Relaxed structures from a DFT study of these cases:
- the reaction O-H* + Mo(NtBu)2(NMe2)2 → O-Mo(NtBu)2(NMe2)* + HNMe2 (Mo(NtBu)2(NMe2)2 = bis(tert-butylimido)bis(dimethylamido)molybdenum) at a full inhibitor layer of acetic acid (bound by AcOH + OH* → C2H3O2* + H2O; 3.4 per nm²), less one molecule per cell, on amorphous SiO2 with 4.1 OH per nm²
- bis(tert-butylimido)bis(dimethylamido)molybdenum adsorbed on a full inhibitor layer of acetic acid (bound by AcOH + OH* → C2H3O2* + H2O; 3.4 per nm²), less one molecule per cell, on amorphous SiO2 with 4.1 OH per nm²
- the reaction [C2H3O2]* + Mo(NtBu)2(NMe2)2 → NMe2* + [C2H3O2]Mo(NtBu)2(NMe2) (Mo(NtBu)2(NMe2)2 = bis(tert-butylimido)bis(dimethylamido)molybdenum) at a full inhibitor layer of acetic acid (bound by AcOH + OH* → C2H3O2* + H2O; 3.4 per nm²), less one molecule per cell, on amorphous SiO2 with 4.1 OH per nm²
- the reaction O-H* + Mo(NtBu)2(NMe2)2 → O-Mo(NtBu)2(NMe2)* + HNMe2 (Mo(NtBu)2(NMe2)2 = bis(tert-butylimido)bis(dimethylamido)molybdenum) at a full inhibitor layer of acetic acid (bound by AcOH + OH* → C2H3O2* + H2O; 3.4 per nm²) on amorphous SiO2 with 4.1 OH per nm²
- bis(tert-butylimido)bis(dimethylamido)molybdenum adsorbed on a full inhibitor layer of acetic acid (bound by AcOH + OH* → C2H3O2* + H2O; 3.4 per nm²) on amorphous SiO2 with 4.1 OH per nm²
- the reaction [C2H3O2]* + Mo(NtBu)2(NMe2)2 → NMe2* + [C2H3O2]Mo(NtBu)2(NMe2) (Mo(NtBu)2(NMe2)2 = bis(tert-butylimido)bis(dimethylamido)molybdenum) at a full inhibitor layer of acetic acid (bound by AcOH + OH* → C2H3O2* + H2O; 3.4 per nm²) on amorphous SiO2 with 4.1 OH per nm²

They can include metastable forms and reference structures, such as a clean host or a free molecule. Learned potentials proposed many of the starting structures, and made any amorphous part.

A slab (C22H52MoN4O65Si29), relaxed in r2SCAN+rVV10 with the first 34 atoms held:
173
Lattice="12.0481 0 0 -0.1842 12.0409 0 0 0 32.5" pbc="T T F"
H 6.495 8.504 6
H 1.397 2.37 6.221
H 5.891 4.253 6.189
H 11.44 11.547 6.236
O 0.269 11.591 6.618
O 0.771 2.226 6.933
O 8.161 3.645 7.092
H 10.633 4.226 7.212
Si 6.606 3.958 7.436
Si 6.571 8.685 7.449
Si 0.771 0.764 7.654
O 7.192 10.182 7.744
H 2.94 4.14 7.884
Si 9.444 3.98 8.027
O 5.941 2.668 8.148
O 7.549 7.546 8.092
O 5.076 8.57 8.086
O 2.237 0.405 8.21
O 6.488 5.182 8.481
O 9.145 0.083 8.704
O 11.695 0.874 8.784
O 9.067 5.368 8.81
O 3.884 10.753 8.875
O 9.703 2.679 8.951
Si 7.654 6.183 8.968
Si 7.948 10.878 9.001
Si 3.326 0.06 9.347
Si 10.2 1.178 9.301
Si 4.285 9.267 9.312
O 8.806 9.659 9.647
O 2.968 8.441 9.835
O 6.863 11.426 10.101
O 5.329 9.28 10.562
O 2.308 11.819 10.685
Si 2.999 4.295 9.327
O 2.996 5.889 9.476
O 4.474 1.162 9.66
Si 5.351 2.52 9.656
O 4.369 3.746 9.989
O 1.787 3.566 10.12
O 7.314 6.455 10.523
Si 2.842 7.025 10.584
O 6.54 2.649 10.763
O 10.338 1.104 10.908
Si 9.2 9.477 11.215
O 1.409 6.795 11.306
O 10.686 10.004 11.478
O 11.743 3.282 11.575
O 4.134 7.038 11.584
Si 1.316 3.312 11.654
O 9.007 7.967 11.741
Si 7.106 11.483 11.711
O 9.048 3.177 11.765
Si 10.463 2.371 11.925
Si 4.971 8.403 11.922
Si 7.601 2.464 11.965
Si 7.669 7.08 11.964
Si 2.002 0.293 12.133
O 7.902 0.882 12.069
O 8.192 10.375 12.092
O 1.97 1.923 12.207
O 0.314 11.814 12.311
O 6.407 7.955 12.524
O 1.767 4.576 12.586
O 5.877 11.257 12.747
Si 1.228 6.103 12.778
Si 11.424 10.61 12.78
O 4.003 9.247 12.899
O 7.977 5.934 13.052
O 2.774 11.614 13.222
O 0.226 9.36 13.343
O 10.734 1.824 13.42
O 7.057 2.861 13.448
O 11.759 6.075 13.381
O 1.967 7.229 13.706
O 10.345 11.244 13.844
Si 3.35 10.293 13.957
H 5.648 4.782 14.127
Si 1.152 8.491 14.347
Si 10.23 0.69 14.437
H 5.083 6.413 14.44
Si 5.883 11.374 14.384
Si 8.562 5.717 14.539
O 9.195 4.239 14.615
O 6.12 0.876 14.802
O 8.693 1.049 14.782
Si 7.333 1.929 14.757
C 5.233 5.432 14.9
Si 11.304 6.508 14.89
O 9.724 6.814 14.875
O 2.263 9.524 14.884
O 7.157 10.479 14.937
O 4.526 10.746 14.96
H 4.279 5.047 15.249
O 0.97 0.245 15.283
O 1.597 4.897 15.373
O 0.095 7.816 15.39
H 9.413 3.895 15.511
O 7.445 6.001 15.698
H 9.437 9.642 15.751
O 10.935 0.763 15.933
O 11.533 5.295 15.999
C 6.193 5.569 16.036
O 7.183 2.807 16.13
C 0.675 4.652 16.113
C 0.166 0.387 16.171
C 7.567 10.553 16.234
H 3.717 7.874 16.365
H 8.272 8.578 16.506
C 8.671 9.595 16.526
H 2.175 7.143 16.853
H 1.472 2.93 17.04
O 7.063 11.311 17.023
O 9.194 3.153 17.056
C 3.213 7.304 17.149
C 8.016 2.906 17.195
C 0.706 3.679 17.236
O 5.942 5.381 17.195
H 3.7 6.336 17.249
H 11.775 3.23 17.396
H 9.087 9.805 17.507
C 0.424 0.148 17.623
H 2.919 10.02 17.623
H 1.494 0.137 17.816
H -0.171 11.209 17.881
H 11.676 7.144 17.995
H 0.988 4.225 18.147
H 5.178 9.018 18.098
H 1.443 9.148 18.073
H 11.961 0.888 18.236
H 10.04 7.791 18.213
C 2.47 9.365 18.373
H 6.914 1.689 18.507
C 7.319 2.703 18.489
H 6.48 3.399 18.542
C 3.268 8.063 18.478
H 10.577 4.906 18.656
C 10.992 7.598 18.712
H 3.44 3.218 18.838
C 4.725 8.365 18.849
H 5.302 7.44 18.902
H 11.423 8.547 19.038
H 9.044 5.661 19.099
H 4.119 4.811 19.223
H 8.006 2.86 19.315
H 2.454 9.881 19.335
C 10.043 5.405 19.463
N 2.701 7.214 19.493
C 3.594 3.955 19.642
H 4.774 8.87 19.816
H 1.438 2.474 19.888
C 10.791 6.668 19.909
N 2.325 4.356 20.216
H 9.944 4.711 20.3
H 4.244 3.48 20.393
N 0.02 6.283 20.456
Mo 1.777 6.217 20.597
H 9.02 7.7 20.619
C 1.553 3.225 20.686
H 0.56 3.544 21.005
C 9.993 7.384 21.005
H 10.536 8.264 21.354
H 2.043 2.723 21.533
H 9.829 6.718 21.853
H 4.23 7.12 21.943
N 2.224 6.741 22.438
C 3.553 7.198 22.793
H 3.535 8.247 23.126
H 0.303 6.528 23.238
C 1.297 6.844 23.545
H 3.967 6.598 23.615
H 1.238 7.879 23.913
H 1.621 6.217 24.387

A slab (C22H52MoN4O65Si29), relaxed in r2SCAN+rVV10 with the first 34 atoms held:
173
Lattice="12.0481 0 0 -0.1842 12.0409 0 0 0 32.5" pbc="T T F"
H 6.495 8.504 6
H 1.397 2.37 6.221
H 5.891 4.253 6.189
H 11.44 11.547 6.236
O 0.269 11.591 6.618
O 0.771 2.226 6.933
O 8.161 3.645 7.092
H 10.633 4.226 7.212
Si 6.606 3.958 7.436
Si 6.571 8.685 7.449
Si 0.771 0.764 7.654
O 7.192 10.182 7.744
H 2.94 4.14 7.884
Si 9.444 3.98 8.027
O 5.941 2.668 8.148
O 7.549 7.546 8.092
O 5.076 8.57 8.086
O 2.237 0.405 8.21
O 6.488 5.182 8.481
O 9.145 0.083 8.704
O 11.695 0.874 8.784
O 9.067 5.368 8.81
O 3.884 10.753 8.875
O 9.703 2.679 8.951
Si 7.654 6.183 8.968
Si 7.948 10.878 9.001
Si 3.326 0.06 9.347
Si 10.2 1.178 9.301
Si 4.285 9.267 9.312
O 8.806 9.659 9.647
O 2.968 8.441 9.835
O 6.863 11.426 10.101
O 5.329 9.28 10.562
O 2.308 11.819 10.685
Si 3.003 4.297 9.329
O 3.002 5.892 9.473
O 4.474 1.163 9.66
Si 5.353 2.52 9.657
O 4.373 3.747 9.988
O 1.793 3.579 10.134
O 7.307 6.459 10.52
Si 2.846 7.024 10.584
O 6.541 2.649 10.766
O 10.341 1.107 10.908
Si 9.2 9.473 11.214
O 1.416 6.784 11.311
O 10.689 9.992 11.471
O 11.746 3.287 11.577
O 4.136 7.039 11.586
Si 1.319 3.313 11.665
O 9.005 7.963 11.74
Si 7.108 11.482 11.712
O 9.049 3.177 11.769
Si 10.467 2.373 11.925
Si 4.971 8.406 11.924
Si 7.602 2.463 11.968
Si 7.663 7.08 11.961
Si 2.002 0.291 12.133
O 7.907 0.881 12.064
O 8.195 10.374 12.091
O 1.97 1.921 12.211
O 0.314 11.81 12.296
O 6.408 7.96 12.525
O 1.768 4.569 12.614
Si 1.233 6.1 12.784
Si 11.43 10.604 12.768
O 5.883 11.262 12.752
O 4.004 9.248 12.904
O 7.961 5.924 13.039
O 2.77 11.608 13.222
O 0.238 9.357 13.329
O 10.746 1.822 13.417
O 11.767 6.066 13.391
O 7.057 2.85 13.453
O 1.97 7.222 13.718
O 10.352 11.236 13.833
Si 3.35 10.293 13.964
H 5.572 4.816 14.145
Si 1.154 8.491 14.346
Si 10.241 0.683 14.426
Si 5.89 11.368 14.391
Si 8.559 5.713 14.523
H 5.088 6.462 14.51
O 9.212 4.244 14.593
O 6.134 0.865 14.825
O 8.705 1.037 14.768
Si 7.347 1.918 14.76
O 9.712 6.827 14.84
C 5.209 5.467 14.944
Si 11.29 6.52 14.886
O 2.263 9.521 14.892
O 7.153 10.458 14.935
O 4.524 10.756 14.961
O 0.973 0.261 15.228
H 4.252 5.11 15.317
O 0.086 7.824 15.385
H 9.421 3.906 15.495
O 1.581 4.938 15.518
H 9.462 9.582 15.611
O 7.449 5.985 15.689
O 10.947 0.748 15.922
O 11.484 5.328 16.024
C 0.184 0.371 16.133
O 7.228 2.796 16.133
C 6.207 5.534 16.052
C 0.616 4.689 16.201
C 7.65 10.526 16.203
H 3.586 7.632 16.423
H 8.303 8.52 16.375
C 8.732 9.524 16.418
O 9.235 3.207 17.038
O 7.238 11.315 17.015
H 4.139 9.162 17.135
C 8.071 2.903 17.187
H 11.72 3.071 17.197
O 5.999 5.28 17.205
H 1.472 3.102 17.32
C 0.56 3.693 17.308
C 4.059 8.086 17.298
H 5.062 7.672 17.412
H 9.201 9.681 17.386
C 0.471 0.088 17.569
H 1.295 8.088 17.637
H 1.542 0.115 17.745
H -0.078 11.122 17.793
H 2.546 5.868 17.862
H 11.99 0.778 18.224
H 3.892 1.139 18.177
H 3.56 11.406 18.173
H 0.454 4.227 18.255
H 2.006 9.559 18.33
H 5.325 0.108 18.357
H 7.178 1.546 18.5
C 7.413 2.614 18.482
H 6.474 3.162 18.539
C 1.873 8.485 18.475
C 4.271 0.212 18.619
C 3.239 7.797 18.562
C 3.057 6.284 18.734
H 4.027 5.794 18.818
H 7.745 8.081 18.826
H 8.069 2.869 19.309
H 1.311 8.326 19.398
H 8.175 10.397 19.539
H 2.47 6.072 19.63
H 6.509 7.135 19.667
N 3.966 8.301 19.692
C 7.285 7.886 19.805
C 4.088 0.21 20.141
H 2.13 1.154 20.112
H 1.905 11.416 20.088
H 4.406 2.352 20.358
N 6.737 9.101 20.372
C 2.598 0.247 20.503
H 8.065 7.462 20.454
C 7.74 10.135 20.515
H 5.869 1.369 20.564
N 4.484 11.054 20.691
C 4.798 1.417 20.765
Mo 4.832 9.333 20.811
H 7.303 11.036 20.943
H 8.559 9.804 21.171
H 2.473 0.231 21.587
H 4.656 1.42 21.847
H 4.072 6.755 22.094
N 4.39 8.753 22.641
C 4.065 7.385 22.983
H 3.068 7.32 23.446
H 4.561 10.655 23.5
H 4.788 6.974 23.702
C 4.354 9.628 23.793
H 3.366 9.596 24.277
H 5.096 9.327 24.547

A slab (C22H52MoN4O65Si29), relaxed in r2SCAN+rVV10 with the first 34 atoms held:
173
Lattice="12.0481 0 0 -0.1842 12.0409 0 0 0 32.5" pbc="T T F"
H 6.495 8.504 6
H 1.397 2.37 6.221
H 5.891 4.253 6.189
H 11.44 11.547 6.236
O 0.269 11.591 6.618
O 0.771 2.226 6.933
O 8.161 3.645 7.092
H 10.633 4.226 7.212
Si 6.606 3.958 7.436
Si 6.571 8.685 7.449
Si 0.771 0.764 7.654
O 7.192 10.182 7.744
H 2.94 4.14 7.884
Si 9.444 3.98 8.027
O 5.941 2.668 8.148
O 7.549 7.546 8.092
O 5.076 8.57 8.086
O 2.237 0.405 8.21
O 6.488 5.182 8.481
O 9.145 0.083 8.704
O 11.695 0.874 8.784
O 9.067 5.368 8.81
O 3.884 10.753 8.875
O 9.703 2.679 8.951
Si 7.654 6.183 8.968
Si 7.948 10.878 9.001
Si 3.326 0.06 9.347
Si 10.2 1.178 9.301
Si 4.285 9.267 9.312
O 8.806 9.659 9.647
O 2.968 8.441 9.835
O 6.863 11.426 10.101
O 5.329 9.28 10.562
O 2.308 11.819 10.685
Si 2.999 4.295 9.327
O 2.992 5.889 9.478
O 4.473 1.163 9.66
Si 5.351 2.521 9.655
O 4.369 3.747 9.988
O 1.788 3.565 10.12
O 7.314 6.455 10.523
Si 2.841 7.025 10.585
O 6.54 2.649 10.762
O 10.338 1.105 10.908
Si 9.2 9.477 11.215
O 1.408 6.797 11.309
O 10.686 10.003 11.479
O 11.742 3.283 11.573
O 4.134 7.037 11.583
Si 1.316 3.312 11.654
O 9.007 7.968 11.74
Si 7.106 11.484 11.711
O 9.048 3.178 11.765
Si 10.463 2.372 11.925
Si 4.971 8.403 11.921
Si 7.601 2.465 11.964
Si 7.669 7.08 11.963
Si 2.002 0.293 12.133
O 7.903 0.882 12.069
O 8.192 10.376 12.092
O 1.969 1.924 12.207
O 0.314 11.815 12.311
O 6.407 7.955 12.524
O 1.765 4.578 12.585
O 5.877 11.259 12.744
Si 1.225 6.105 12.781
Si 11.423 10.612 12.781
O 4.002 9.248 12.897
O 7.978 5.934 13.05
O 2.773 11.614 13.223
O 0.224 9.363 13.348
O 10.735 1.828 13.421
O 7.053 2.861 13.445
O 11.756 6.077 13.383
O 1.964 7.229 13.711
O 10.343 11.249 13.842
Si 3.35 10.294 13.957
H 5.649 4.792 14.115
Si 10.229 0.695 14.437
H 5.062 6.413 14.44
Si 1.151 8.492 14.351
Si 5.885 11.373 14.382
Si 8.558 5.722 14.541
O 9.186 4.242 14.625
O 6.121 0.874 14.801
O 8.693 1.057 14.784
Si 7.331 1.932 14.755
C 5.227 5.432 14.893
Si 11.301 6.512 14.892
O 9.721 6.817 14.875
O 2.264 9.524 14.886
O 7.161 10.478 14.929
O 4.527 10.746 14.958
H 4.279 5.032 15.242
O 0.967 0.226 15.29
O 1.584 4.877 15.367
O 0.09 7.82 15.393
H 9.399 3.904 15.524
O 7.436 6.014 15.693
H 9.45 9.652 15.705
O 10.936 0.765 15.932
O 11.528 5.303 16.005
C 6.186 5.574 16.03
O 7.173 2.812 16.125
C 0.661 4.64 16.108
C 0.161 0.37 16.175
C 7.583 10.55 16.223
H 3.615 7.825 16.357
H 8.315 8.585 16.502
C 8.703 9.607 16.498
H 2.099 7.093 16.917
H 1.456 2.919 17.039
O 7.074 11.297 17.021
O 9.171 3.166 17.075
C 7.994 2.909 17.2
C 0.679 3.658 17.223
O 5.935 5.387 17.189
H 3.643 6.289 17.245
C 3.149 7.256 17.165
H 11.748 3.199 17.357
H 9.14 9.834 17.467
C 0.406 0.113 17.625
H 2.849 9.965 17.638
H 1.473 0.059 17.822
H 11.817 11.191 17.88
H 5.139 8.995 18.021
H 0.932 4.199 18.145
H 11.523 7.346 18.1
H 11.971 0.87 18.241
H 1.407 9.089 18.183
C 2.448 9.314 18.419
H 6.89 1.67 18.489
C 7.282 2.69 18.483
H 6.434 3.374 18.529
H 10.562 5.036 18.535
C 3.26 8.018 18.487
H 9.939 7.985 18.58
H 3.517 3.223 18.742
H 5.319 7.415 18.812
C 4.731 8.334 18.79
C 10.929 7.703 18.944
H 4.198 4.783 19.24
H 9.04 5.687 19.151
H 7.955 2.85 19.32
C 10.06 5.407 19.428
H 11.421 8.585 19.361
H 2.487 9.839 19.376
N 2.753 7.162 19.528
C 3.658 3.907 19.594
H 1.5 2.412 19.756
H 4.82 8.836 19.755
C 10.808 6.612 20.009
N 2.381 4.281 20.167
H 10.015 4.599 20.162
H 4.287 3.381 20.328
N 0.066 6.191 20.445
C 1.614 3.127 20.586
Mo 1.822 6.13 20.591
H 0.621 3.426 20.921
H 9.056 7.496 20.939
C 10.053 7.155 21.229
H 2.109 2.589 21.407
H 10.597 7.993 21.669
H 9.947 6.377 21.987
H 4.186 7.317 21.975
N 2.256 6.639 22.44
C 3.522 7.224 22.833
H 0.384 6.128 23.229
H 3.373 8.223 23.269
C 1.339 6.533 23.556
H 4.023 6.606 23.591
H 1.163 7.519 24.013
H 1.745 5.879 24.34

A slab (C10H22O65Si29), relaxed in r2SCAN+rVV10 with the first 34 atoms held:
126
Lattice="12.0481 0 0 -0.1842 12.0409 0 0 0 27.5" pbc="T T F"
H 6.495 8.504 6
H 1.397 2.37 6.221
H 5.891 4.253 6.189
H 11.44 11.547 6.235
O 0.269 11.591 6.618
O 0.771 2.226 6.933
O 8.161 3.645 7.092
H 10.633 4.226 7.212
Si 6.606 3.958 7.436
Si 6.571 8.685 7.449
Si 0.771 0.764 7.654
O 7.192 10.182 7.743
H 2.94 4.14 7.884
Si 9.444 3.98 8.027
O 5.941 2.668 8.148
O 7.549 7.546 8.092
O 5.076 8.57 8.086
O 2.237 0.405 8.21
O 6.488 5.182 8.481
O 9.145 0.083 8.704
O 11.695 0.874 8.784
O 9.067 5.368 8.81
O 3.884 10.753 8.875
O 9.703 2.679 8.951
Si 7.654 6.183 8.968
Si 7.948 10.878 9
Si 3.326 0.06 9.347
Si 10.2 1.178 9.301
Si 4.285 9.267 9.312
O 8.806 9.659 9.647
O 2.968 8.441 9.835
O 6.863 11.426 10.101
O 5.329 9.28 10.562
O 2.308 11.819 10.685
Si 2.998 4.296 9.33
O 2.988 5.89 9.475
O 4.475 1.165 9.661
Si 5.357 2.523 9.665
O 4.371 3.751 9.986
O 1.792 3.574 10.139
O 7.312 6.441 10.525
Si 2.839 7.025 10.585
O 6.525 2.663 10.802
O 10.322 1.087 10.909
Si 9.217 9.48 11.208
O 1.405 6.792 11.308
O 10.713 9.978 11.466
O 11.74 3.253 11.576
O 4.133 7.036 11.581
Si 1.313 3.303 11.668
O 9.005 7.97 11.719
Si 7.108 11.471 11.711
O 9.049 3.17 11.772
Si 10.456 2.35 11.925
Si 4.961 8.41 11.923
Si 7.597 2.47 12.002
Si 7.663 7.093 11.951
Si 2.003 0.285 12.137
O 7.864 0.881 12.095
O 8.234 10.4 12.086
O 1.976 1.918 12.216
O 0.309 11.813 12.294
O 6.404 7.972 12.509
O 1.725 4.571 12.617
O 5.883 11.176 12.727
Si 1.195 6.106 12.777
Si 11.446 10.589 12.767
O 3.974 9.233 12.895
O 7.974 5.988 13.084
O 2.754 11.585 13.224
O 0.259 9.347 13.332
O 10.704 1.821 13.432
O 11.721 6.104 13.372
O 7.151 2.874 13.52
O 1.956 7.197 13.724
O 10.378 11.22 13.842
Si 3.342 10.273 13.972
H 4.32 6.231 14.191
Si 10.242 0.657 14.44
H 5.767 5.199 14.354
Si 1.164 8.477 14.361
Si 5.881 11.318 14.363
O 6.108 0.842 14.704
Si 8.309 6.186 14.659
O 8.709 0.987 14.811
Si 7.345 1.855 14.782
O 9.697 7.021 14.804
C 5.116 5.91 14.862
Si 11.237 6.58 14.861
O 2.262 9.508 14.913
O 7.175 10.473 14.938
O 4.509 10.763 14.952
O 1.024 0.418 15.193
O 8.478 4.761 15.363
C 5.817 7.126 15.395
O 7.183 7.124 15.388
O 0.097 7.821 15.402
O 1.442 4.867 15.536
H 4.629 5.417 15.707
O 5.243 8.075 15.849
H 9.404 9.727 15.848
O 10.978 0.729 15.926
O 11.34 5.347 15.961
C 0.236 0.412 16.104
H 4.489 2.496 16.223
O 7.273 2.601 16.223
H 8.033 4.635 16.22
C 0.439 4.663 16.175
C 7.487 10.584 16.262
C 8.666 9.76 16.647
H 8.317 8.738 16.803
C 6.333 3.233 16.956
O 6.85 11.291 17.002
H 11.456 3.052 17.099
C 5.056 2.49 17.159
H 1.188 3.053 17.341
C 0.293 3.665 17.275
H 5.263 1.445 17.393
O 6.596 4.322 17.409
C 0.547 0.034 17.515
H 9.087 10.144 17.573
H 1.622 0.04 17.673
H -0.011 11.061 17.681
H 4.473 2.972 17.938
H 0.034 0.686 18.219
H 0.133 4.194 18.217

A slab (C22H52MoN4O65Si29), relaxed in r2SCAN+rVV10 with the first 34 atoms held:
173
Lattice="12.0481 0 0 -0.1842 12.0409 0 0 0 32.5" pbc="T T F"
H 6.495 8.504 6
H 1.397 2.37 6.221
H 5.891 4.253 6.189
H 11.44 11.547 6.236
O 0.269 11.591 6.618
O 0.771 2.226 6.933
O 8.161 3.645 7.092
H 10.633 4.226 7.212
Si 6.606 3.958 7.436
Si 6.571 8.685 7.449
Si 0.771 0.764 7.654
O 7.192 10.182 7.744
H 2.94 4.14 7.884
Si 9.444 3.98 8.027
O 5.941 2.668 8.148
O 7.549 7.546 8.092
O 5.076 8.57 8.086
O 2.237 0.405 8.21
O 6.488 5.182 8.481
O 9.145 0.083 8.704
O 11.695 0.874 8.784
O 9.067 5.368 8.81
O 3.884 10.753 8.875
O 9.703 2.679 8.951
Si 7.654 6.183 8.968
Si 7.948 10.878 9.001
Si 3.326 0.06 9.347
Si 10.2 1.178 9.301
Si 4.285 9.267 9.312
O 8.806 9.659 9.647
O 2.968 8.441 9.835
O 6.863 11.426 10.101
O 5.329 9.28 10.562
O 2.308 11.819 10.685
Si 3.021 4.307 9.327
O 3.081 5.903 9.425
O 4.477 1.158 9.658
Si 5.358 2.512 9.657
O 4.373 3.732 9.996
O 1.799 3.655 10.173
Si 2.866 7.014 10.546
O 7.367 6.388 10.559
O 6.538 2.64 10.774
O 10.309 1.079 10.91
O 1.397 6.753 11.18
Si 9.194 9.452 11.214
O 10.688 9.979 11.446
O 11.73 3.239 11.554
O 4.119 7.034 11.586
O 9.051 3.173 11.742
Si 1.294 3.334 11.68
Si 7.105 11.471 11.707
O 9.002 7.949 11.757
Si 10.448 2.345 11.92
Si 4.965 8.403 11.917
Si 7.604 2.471 11.972
Si 7.684 7.029 12.018
Si 1.976 0.304 12.121
O 7.867 0.88 12.115
O 8.204 10.377 12.083
O 1.978 1.948 12.219
O 0.261 11.883 12.245
O 6.403 7.943 12.479
O 1.612 4.612 12.669
Si 1.106 6.176 12.665
Si 11.406 10.649 12.725
O 5.85 11.198 12.689
O 3.989 9.242 12.893
O 7.953 5.981 13.233
O 11.617 6.284 13.19
O 2.698 11.58 13.211
O 0.262 9.455 13.314
O 10.675 1.851 13.446
O 7.14 2.931 13.466
O 1.884 7.241 13.622
O 10.288 11.271 13.755
H 5.639 5.695 13.916
Si 3.325 10.279 13.957
Si 1.128 8.519 14.316
Si 5.853 11.35 14.322
Si 10.176 0.677 14.432
H 4.09 6.474 14.39
O 6.095 0.873 14.645
Si 7.285 1.931 14.742
C 5.103 6.224 14.702
Si 11.218 6.603 14.758
O 8.673 1.104 14.861
Si 8.186 6.278 14.864
O 9.678 6.951 14.898
O 2.266 9.488 14.897
O 7.179 10.54 14.867
O 4.471 10.842 14.923
H 4.613 3.081 14.961
H 1.702 2.965 15.134
O 0.942 0.165 15.196
C 5.782 7.471 15.193
O 7.129 7.548 15.154
O 0.035 7.869 15.322
O 11.642 5.22 15.547
H -0.014 2.821 15.573
H 5.025 5.558 15.565
H 9.48 9.928 15.623
O 5.164 8.374 15.702
C 0.931 3.275 15.841
C 0.849 4.767 15.831
O 10.914 0.597 15.913
C 4.605 2.966 16.047
O 7.987 5.243 16.018
O 1.779 5.5 16.045
C 0.13 0.142 16.087
O 7.029 2.758 16.12
H 4.384 1.916 16.248
C 7.522 10.603 16.182
H 9.838 2.959 16.337
H 3.843 3.609 16.481
C 8.811 9.912 16.48
C 5.936 3.318 16.634
H 8.612 8.861 16.698
H 1.244 2.939 16.832
O 6.84 11.186 16.988
H 6.768 7.439 17.205
H 10.616 4.222 17.278
C 10.094 3.276 17.361
H 9.264 10.373 17.354
H 11.821 10.635 17.502
C 0.184 11.649 17.46
O 6.038 4.075 17.578
H 4.83 6.11 17.647
H 11.336 8.015 17.74
H 1.251 11.596 17.659
H 10.767 2.514 17.782
H 8.299 1.441 17.902
N 6.646 7.081 18.147
H 11.893 0.201 18.208
N 8.934 3.435 18.182
H 4.641 7.773 18.24
Mo 8.069 5.205 18.312
H 0.11 5.686 18.285
C 5.204 6.844 18.354
N 9.519 6.212 18.459
C 8.451 2.181 18.699
C 11.044 8.091 18.788
H 8.121 8.39 18.879
H 10.259 8.844 18.881
H 6.471 9.066 18.886
C 7.073 8.167 19.051
H 7.502 2.31 19.215
C 11.73 5.74 19.287
C 10.56 6.736 19.317
H 9.179 1.746 19.405
H 5.067 6.446 19.358
H 11.907 8.431 19.367
H 11.385 4.748 19.583
N 7.417 4.951 19.91
H 0.467 6.062 19.976
H 6.957 7.832 20.08
H 5.722 2.925 20.421
H 4.831 4.447 20.435
C 10.076 6.89 20.762
H 9.26 7.61 20.826
C 5.55 3.841 20.987
H 9.717 5.933 21.139
C 6.866 4.608 21.19
H 8.08 2.813 21.376
H 10.893 7.237 21.399
H 5.848 6.501 21.539
C 7.867 3.717 21.944
H 5.115 3.576 21.954
C 6.598 5.871 22.019
H 8.805 4.247 22.111
H 7.513 6.45 22.145
H 7.452 3.433 22.914
H 6.224 5.593 23.007
